Relaxed structures from a DFT study of gaseous Mo(CO)5(N2); name: pentacarbonyl(dinitrogen)molybdenum

They can include metastable forms and fragments. An ion may have rearranged or come apart. Learned potentials proposed many of the starting structures.

The neutral form of Mo(CO)5(N2) (5 C, 1 Mo, 2 N and 5 O atoms, singlet), relaxed in ωB97X-D3(BJ):
13
pbc="F F F"
Mo 0 -0.01 0.014
C 0.145 1.163 -1.596
O 0.225 1.836 -2.52
C -1.597 -0.961 -0.869
O -2.478 -1.464 -1.392
C -1.284 1.363 0.853
O -1.994 2.145 1.284
C 1.287 -1.343 -0.881
O 2.002 -2.059 -1.41
C 1.604 0.983 0.84
O 2.495 1.555 1.263
N -0.162 -1.283 1.766
N -0.243 -1.925 2.649

The cation of Mo(CO)5(N2) (5 C, 1 Mo, 2 N and 5 O atoms, charge +1, doublet), relaxed in ωB97X-D3(BJ):
13
pbc="F F F"
Mo -0.002 0 0.002
C -1.684 -0.324 1.18
O -2.598 -0.504 1.819
C -0.876 -1.158 -1.528
O -1.37 -1.761 -2.343
C -0.976 1.615 -0.941
O -1.522 2.461 -1.45
C 0.85 1.158 1.545
O 1.299 1.755 2.39
C 0.957 -1.615 0.956
O 1.464 -2.467 1.495
N 1.787 0.337 -1.252
N 2.67 0.503 -1.871

The anion of Mo(CO)5(N2) (5 C, 1 Mo, 2 N and 5 O atoms, charge -1, doublet), relaxed in ωB97X-D3(BJ):
13
pbc="F F F"
Mo -0.542 0.244 -0.278
C 0.577 1.082 -1.615
O 1.251 1.587 -2.42
C -1.892 -0.455 -1.628
O -2.648 -0.847 -2.413
C -1.693 1.898 -0.002
O -2.333 2.853 0.135
C 0.441 -1.53 -0.373
O 1.014 -2.535 -0.446
C 0.633 0.82 1.275
O 1.316 1.157 2.148
N 1.441 -2.218 3.021
N 2.432 -2.055 2.596
